Relaxed surfaces of HfTiCN (R3m)

Miller indices refer to the conventional cell with roughly a = 3.1 Å, c = 15.3 Å. A slab's termination, or an adsorbate's site, needn't be the most stable one. Unless it was free, the lattice is the bulk crystal's, which may come from another functional.

A (10-14) slab (7 C, 7 Hf, 7 N and 7 Ti atoms), relaxed in r2SCAN with the first 12 atoms held:
28
Lattice="3.146 0 0 0 6.2787 0 0 0 28.3944" pbc="T T F"
N 0 0.025 11.944
Ti 1.573 1.58 11.955
C 0 3.078 12.006
Hf 1.573 4.691 11.975
N 1.573 1.601 14.167
Ti 0 3.156 14.177
C 1.573 4.654 14.228
Hf 0 6.267 14.197
Hf 1.573 1.565 16.419
N 0 3.178 16.389
Ti 1.573 4.733 16.399
C 0 6.231 16.45
N 0 3.168 7.528
C 0 6.192 7.522
Hf 1.573 1.537 7.571
Ti 1.573 4.73 7.709
C 1.573 1.501 9.747
N 1.573 4.733 9.702
Ti 0 0.026 9.775
Hf 0 3.093 9.775
Ti 0 0.031 18.606
Hf 0 3.146 18.615
C 1.573 1.537 18.681
N 1.573 4.759 18.68
Ti 1.573 1.582 20.722
N 0 0.051 20.844
Hf 1.573 4.741 20.802
C 0 3.111 20.905
